Relaxed structures: Pnma GeSe(001) on Cmcm La3TaO7(001)

2 cells of GeSe(001) on 2 of La3TaO7(001), with [010] along [010]; the film is strained by +2.4% and −0.5% in the plane and −0.3% along its normal. The learned potential PET-MAD placed the film on the substrate, for up to three pairs of terminations. DFT then relaxed up to 6 Å on each side of the interface, with the rest of the substrate held and the rest of the film rigid, and the same atoms of each slab alone.

The interface (40 Ge, 30 La, 70 O, 40 Se and 10 Ta atoms), relaxed in r2SCAN+rVV10:
190
Lattice="-4.2081 6.2433 0 -9.2628 -6.2433 0 0 0 56" pbc="T T F"
O -9.532 -3.408 6.807
O -9.265 1.31 6.797
O -2.53 1.31 6.797
O -7.004 2.835 6.807
La -13.352 -0.172 7.099
La -6.617 -0.172 7.099
O -6.568 -2.549 7.225
O -11.167 -1.118 7.232
O -4.432 -1.118 7.232
Ta -8.837 3.112 7.209
Ta -2.101 3.112 7.209
O -4.041 3.694 7.225
La -8.291 -3.019 8.821
La -10.086 0.312 8.82
La -3.351 0.312 8.82
La -5.764 3.225 8.821
O -8.174 -5.349 8.897
O -7.965 -0.669 8.892
O -1.229 -0.669 8.892
O -5.647 0.894 8.897
O -8.587 2.718 9.017
O -1.851 2.718 9.017
O -6.55 -2.727 10.662
O -11.006 -1.199 10.657
O -4.271 -1.199 10.657
O -4.023 3.517 10.662
La -6.71 -0.038 10.908
La -4.183 6.205 10.908
Ta -8.818 3.091 10.961
Ta -2.082 3.091 10.961
O -9.42 -3.518 11.16
O -9.203 1.169 11.166
O -2.468 1.169 11.166
O -6.893 2.725 11.16
La -7.574 -3.288 12.848
O -4.904 -2.717 12.848
O -7.83 -0.97 12.848
La -10.108 -0.456 12.848
La -3.373 -0.456 12.848
O -12.161 0.651 12.848
O -5.425 0.651 12.848
La -5.047 2.955 12.848
O -2.377 3.527 12.848
O -5.303 5.273 12.848
O -9.432 -3.503 14.518
O -9.212 1.186 14.518
O -2.477 1.186 14.518
O -6.905 2.741 14.518
Ta -4.631 -3.122 14.785
La -6.736 0 14.785
La 0 0 14.785
Ta -2.104 3.122 14.785
O -6.566 -2.741 15.052
O -10.994 -1.186 15.052
O -4.259 -1.185 15.052
O -4.039 3.503 15.052
O -8.168 -5.273 16.722
La -8.424 -2.955 16.722
O -8.046 -0.651 16.722
O -1.31 -0.651 16.722
La -10.098 0.456 16.722
La -3.362 0.456 16.722
O -5.641 0.97 16.722
O -8.567 2.717 16.722
O -1.831 2.717 16.722
La -5.897 3.288 16.722
O -6.566 -2.741 18.393
O -10.994 -1.186 18.393
O -4.259 -1.185 18.393
O -4.039 3.503 18.393
Ta -4.631 -3.122 18.66
La -6.736 0 18.66
La 0 0 18.66
Ta -2.104 3.122 18.66
O -9.432 -3.503 18.926
O -9.212 1.186 18.926
O -2.477 1.186 18.926
O -6.905 2.741 18.926
La -7.559 -3.317 20.639
O -4.865 -2.672 20.631
O -7.821 -0.956 20.56
La -10.117 -0.518 20.622
La -3.347 -0.458 20.565
O -12.161 0.643 20.551
O -5.413 0.633 20.588
La -5.02 2.925 20.566
O -2.466 3.574 20.573
O -5.306 5.226 20.57
O -9.472 -3.028 22.094
O -2.45 1.234 22.148
O -9.329 1.301 22.271
O -6.912 2.652 22.325
Ta -11.355 -3.089 22.549
La -6.799 0.024 22.477
La -4.162 6.102 22.521
Ta -4.665 -3.047 22.552
O -6.496 -2.525 22.854
O -4.045 -1.191 22.886
O -11.199 -1.121 22.872
O -4.094 3.412 22.873
O -7.915 -4.91 23.689
O -8.31 -0.695 24.056
O -10.948 -3.646 24.332
La -3.157 0.627 24.344
La -8.576 -2.93 24.411
O -1.4 -0.712 24.356
La -10.188 0.486 24.411
La -6.002 3.342 24.357
O -5.637 0.886 24.564
O -8.537 2.744 24.589
Ge -6.395 0.059 26.031
Ge -8.916 3.051 26.403
Se -4.155 -0.779 26.959
Se -7.913 -4.908 27.059
Se -9.99 -1.703 27.075
Se -6.652 2.32 27.339
Ge -4.626 3.889 28.13
Ge -2.251 0.917 28.265
Ge -8.029 -2.727 28.354
Ge -10.162 0.427 28.433
Se -4.019 2.018 29.736
Se -1.877 -1.079 29.776
Se -9.69 -3.948 29.894
Se -11.83 -0.848 29.879
Ge -4.032 -2.459 30.072
Ge -6.132 0.577 30.085
Ge -8.744 -5.619 31.598
Ge -10.871 -2.46 31.594
Se -7.025 2.296 31.77
Se -4.904 -0.827 31.857
Se -6.646 -4.236 32.015
Se -8.75 -1.114 32.015
Ge -2.871 0.594 32.502
Ge -4.975 3.715 32.502
Ge -7.493 -2.54 33.728
Ge -9.597 0.581 33.728
Se -2.027 -1.106 34.214
Se -4.131 2.016 34.214
Se -9.579 -3.937 34.295
Se -11.684 -0.815 34.295
Ge -4.114 -2.497 34.784
Ge -6.218 0.625 34.784
Ge -8.733 -5.631 36.004
Ge -10.837 -2.51 36.004
Se -4.957 -0.802 36.493
Se -7.062 2.32 36.493
Se -6.646 -4.236 36.574
Se -8.75 -1.114 36.574
Ge -2.871 0.594 37.061
Ge -4.975 3.715 37.061
Ge -7.493 -2.54 38.287
Ge -9.597 0.581 38.287
Se -2.027 -1.106 38.773
Se -4.131 2.016 38.773
Se -9.579 -3.937 38.855
Se -11.684 -0.815 38.855
Ge -4.114 -2.497 39.343
Ge -6.218 0.625 39.343
Ge -8.733 -5.631 40.563
Ge -10.837 -2.51 40.563
Se -6.646 -4.236 41.133
Se -8.75 -1.114 41.133
Se -4.957 -0.802 41.052
Se -7.062 2.32 41.052
Ge -2.871 0.594 41.62
Ge -4.975 3.715 41.62
Ge -7.493 -2.54 42.846
Ge -9.597 0.581 42.846
Se -2.027 -1.106 43.332
Se -4.131 2.016 43.332
Se -9.579 -3.937 43.414
Se -11.684 -0.815 43.414
Ge -4.076 -2.488 44.027
Ge -6.18 0.634 44.027
Ge -8.783 -5.67 45.1
Ge -10.886 -2.548 45.1
Se -6.682 -4.252 45.737
Se -8.786 -1.13 45.737
Se -4.898 -0.773 45.728
Se -7.002 2.348 45.728
Ge -2.814 0.63 46.28
Ge -4.918 3.751 46.28
Ge -7.535 -2.557 47.424
Ge -9.639 0.565 47.424
Se -9.66 -3.987 47.845
Se -11.764 -0.865 47.845
Se -2.025 -1.113 47.983
Se -4.13 2.008 47.983
Ge -0.178 0.137 49.23
Ge -2.282 3.258 49.23

The strained slab of Pnma GeSe(001) alone (40 Ge and 40 Se atoms), relaxed in r2SCAN+rVV10:
80
Lattice="-4.2081 6.2433 0 -9.2628 -6.2433 0 0 0 38.4" pbc="T T F"
Ge -4.822 -3.005 7.666
Ge -6.926 0.118 7.67
Se -6.688 -4.263 8.883
Se -8.793 -1.142 8.883
Se -5.072 -0.905 9.084
Se -7.178 2.22 9.084
Ge -2.938 0.537 9.446
Ge -5.042 3.658 9.445
Ge -7.471 -2.521 10.603
Ge -9.575 0.601 10.602
Se -9.553 -3.927 11.118
Se -2.069 -1.147 11.145
Se -11.657 -0.805 11.118
Se -4.172 1.975 11.146
Ge -4.194 -2.575 11.773
Ge -6.297 0.546 11.772
Ge -8.732 -5.643 12.834
Ge -10.836 -2.522 12.835
Se -6.675 -4.263 13.529
Se -8.779 -1.141 13.529
Se -4.977 -0.833 13.463
Se -7.08 2.288 13.462
Ge -2.9 0.567 14.016
Ge -5.004 3.688 14.016
Ge -7.522 -2.567 15.242
Ge -9.626 0.555 15.242
Se -2.056 -1.133 15.728
Se -4.16 1.989 15.728
Se -9.608 -3.964 15.809
Se -11.712 -0.842 15.809
Ge -4.143 -2.523 16.298
Ge -6.247 0.598 16.298
Ge -8.761 -5.658 17.518
Ge -10.865 -2.536 17.518
Se -4.986 -0.829 18.007
Se -7.09 2.293 18.007
Se -6.675 -4.263 18.088
Se -8.779 -1.141 18.088
Ge -2.9 0.567 18.575
Ge -5.004 3.688 18.575
Ge -7.522 -2.567 19.801
Ge -9.626 0.555 19.801
Se -2.056 -1.133 20.287
Se -4.16 1.989 20.287
Se -9.608 -3.964 20.369
Se -11.712 -0.842 20.369
Ge -4.143 -2.523 20.857
Ge -6.247 0.598 20.857
Ge -8.761 -5.658 22.077
Ge -10.865 -2.536 22.077
Se -6.675 -4.263 22.647
Se -8.779 -1.141 22.647
Se -4.986 -0.829 22.566
Se -7.09 2.293 22.566
Ge -2.9 0.567 23.134
Ge -5.004 3.688 23.134
Ge -7.522 -2.567 24.36
Ge -9.626 0.555 24.36
Se -2.056 -1.133 24.846
Se -4.16 1.989 24.846
Se -9.608 -3.964 24.928
Se -11.712 -0.842 24.928
Ge -4.105 -2.515 25.541
Ge -6.209 0.607 25.541
Ge -8.811 -5.697 26.614
Ge -10.915 -2.575 26.614
Se -4.926 -0.8 27.242
Se -7.031 2.321 27.242
Se -6.711 -4.279 27.252
Se -8.815 -1.157 27.252
Ge -2.843 0.603 27.794
Ge -4.947 3.724 27.794
Ge -7.563 -2.584 28.938
Ge -9.667 0.538 28.938
Se -9.689 -4.014 29.359
Se -11.793 -0.892 29.359
Se -2.054 -1.14 29.497
Se -4.158 1.981 29.497
Ge -0.207 0.11 30.744
Ge -2.311 3.231 30.744

The interface (40 Ge, 30 La, 70 O, 40 Se and 10 Ta atoms), relaxed in r2SCAN+rVV10:
190
Lattice="-4.2081 6.2433 0 -9.2628 -6.2433 0 0 0 56" pbc="T T F"
O -8.528 2.657 6.919
O -1.793 2.657 6.919
O -7.96 -5.176 6.95
La -8.605 -3.038 7.002
O -8.208 -0.805 6.953
O -1.473 -0.805 6.953
La -9.952 0.588 6.993
La -3.217 0.588 6.993
O -5.433 1.067 6.95
La -6.077 3.206 7.002
O -6.591 -2.692 8.485
O -11.026 -1.144 8.482
O -4.291 -1.144 8.482
O -4.063 3.551 8.485
La -13.363 -0.158 8.687
La -6.628 -0.158 8.687
Ta -4.654 -3.089 8.751
Ta -2.127 3.154 8.751
O -9.451 -3.385 9.122
O -9.322 1.249 9.118
O -2.587 1.249 9.118
O -6.924 2.858 9.122
La -7.554 -3.319 10.734
O -4.929 -2.681 10.725
O -7.805 -0.982 10.688
La -10.088 -0.487 10.735
La -3.353 -0.487 10.735
O -12.157 0.623 10.693
O -5.421 0.623 10.693
La -5.027 2.925 10.734
O -2.401 3.562 10.725
O -5.278 5.261 10.688
O -9.432 -3.503 12.372
O -9.212 1.186 12.372
O -2.477 1.186 12.372
O -6.905 2.741 12.372
Ta -4.631 -3.122 12.639
La -6.736 0 12.639
La 0 0 12.639
Ta -2.104 3.122 12.639
O -6.566 -2.741 12.906
O -10.994 -1.186 12.906
O -4.259 -1.185 12.906
O -4.039 3.503 12.906
O -8.168 -5.273 14.576
La -8.424 -2.955 14.576
O -8.046 -0.651 14.576
O -1.31 -0.651 14.576
La -10.098 0.456 14.576
La -3.362 0.456 14.576
O -5.641 0.97 14.576
O -8.567 2.717 14.576
O -1.831 2.717 14.576
La -5.897 3.288 14.576
O -6.566 -2.741 16.247
O -10.994 -1.186 16.247
O -4.259 -1.185 16.247
O -4.039 3.503 16.247
Ta -4.631 -3.122 16.513
La -6.736 0 16.513
La 0 0 16.513
Ta -2.104 3.122 16.513
O -9.432 -3.503 16.78
O -9.212 1.186 16.78
O -2.477 1.186 16.78
O -6.905 2.741 16.78
La -7.574 -3.288 18.451
O -4.904 -2.717 18.451
O -7.83 -0.97 18.451
La -10.108 -0.456 18.451
La -3.373 -0.456 18.451
O -12.161 0.651 18.451
O -5.425 0.651 18.451
La -5.047 2.955 18.451
O -2.377 3.527 18.451
O -5.303 5.273 18.451
O -9.424 -3.379 20.059
O -9.229 1.178 20.129
O -2.498 1.197 20.183
O -6.904 2.65 20.167
Ta -11.351 -3.132 20.384
Ta -4.631 -3.122 20.374
La -6.758 0.012 20.395
La -4.18 6.165 20.427
O -11.08 -1.138 20.643
O -4.046 3.561 20.612
O -6.546 -2.709 20.655
O -4.159 -1.235 20.681
O -10.927 -3.488 22.258
La -8.41 -2.932 22.343
La -10.166 0.393 22.315
O -8.655 2.706 22.338
La -5.842 3.26 22.331
O -8.208 -5.218 22.379
O -8.091 -0.627 22.36
O -5.691 0.819 22.378
O -1.219 -0.627 22.493
La -3.359 0.484 22.468
O -3.897 2.799 23.471
O -11.365 -1.129 23.888
O -6.481 -2.491 24.04
Ta -11.405 -2.977 24.154
O -3.811 -1.452 24.223
Ta -8.992 3.015 24.2
La -9.311 -5.983 24.34
La -6.888 0.099 24.273
O -9.559 -3.451 24.419
O -9.202 1.154 24.443
O -6.885 2.52 24.47
O -2.286 1.137 24.623
Ge -6.592 4.155 25.448
Ge -3.701 1.146 25.901
Se -3.387 3.652 26.488
Se -8.386 3.169 27.022
Se -6.606 -0.343 27.287
Se -2.236 0.151 27.626
Ge -9.437 -4.689 27.777
Ge -10.925 -1.221 27.888
Ge -6.945 1.657 28.709
Ge -4.893 -1.336 28.82
Se -12.601 -0.049 29.448
Se -10.415 -3.086 29.516
Se -6.771 -2.848 29.63
Se -8.921 0.41 29.688
Ge -3.312 1.8 29.98
Ge -5.4 4.761 30.067
Ge -7.965 -1.338 31.319
Ge -10.114 1.821 31.43
Se -2.071 0.327 31.654
Se -4.127 3.451 31.843
Se -5.897 0.066 31.89
Se -8.001 3.188 31.89
Ge -9.266 -4.489 32.377
Ge -11.37 -1.368 32.377
Ge -4.643 -1.355 33.603
Ge -6.747 1.767 33.603
Se -10.525 -3.069 34.089
Se -12.629 0.052 34.089
Se -6.72 -2.764 34.17
Se -8.824 0.357 34.17
Ge -3.334 1.761 34.659
Ge -5.438 4.883 34.659
Ge -7.973 -1.344 35.879
Ge -10.077 1.778 35.879
Se -5.897 0.066 36.449
Se -2.08 0.343 36.368
Se -8.001 3.188 36.449
Se -4.184 3.465 36.368
Ge -9.266 -4.489 36.936
Ge -11.37 -1.368 36.936
Ge -4.643 -1.355 38.162
Ge -6.747 1.767 38.162
Se -10.525 -3.069 38.648
Se -12.629 0.052 38.648
Se -6.72 -2.764 38.73
Se -8.824 0.357 38.73
Ge -3.334 1.761 39.218
Ge -5.438 4.883 39.218
Ge -7.973 -1.344 40.438
Ge -10.077 1.778 40.438
Se -2.08 0.343 40.927
Se -4.184 3.465 40.927
Se -5.897 0.066 41.008
Se -8.001 3.188 41.008
Ge -9.266 -4.489 41.495
Ge -11.37 -1.368 41.495
Ge -4.643 -1.355 42.721
Ge -6.747 1.767 42.721
Se -10.525 -3.069 43.207
Se -12.629 0.052 43.207
Se -6.72 -2.764 43.289
Se -8.824 0.357 43.289
Ge -3.312 1.793 43.902
Ge -5.416 4.915 43.902
Ge -8.027 -1.376 44.975
Ge -10.131 1.746 44.975
Se -5.925 0.04 45.613
Se -2.031 0.388 45.603
Se -8.029 3.161 45.613
Se -4.135 3.51 45.603
Ge -9.212 -4.45 46.155
Ge -11.316 -1.329 46.155
Ge -4.674 -1.387 47.299
Ge -6.778 1.735 47.299
Se -6.797 -2.821 47.72
Se -8.901 0.301 47.72
Se -10.531 -3.065 47.859
Se -12.635 0.057 47.859
Ge -8.68 -1.822 49.105
Ge -10.784 1.3 49.105
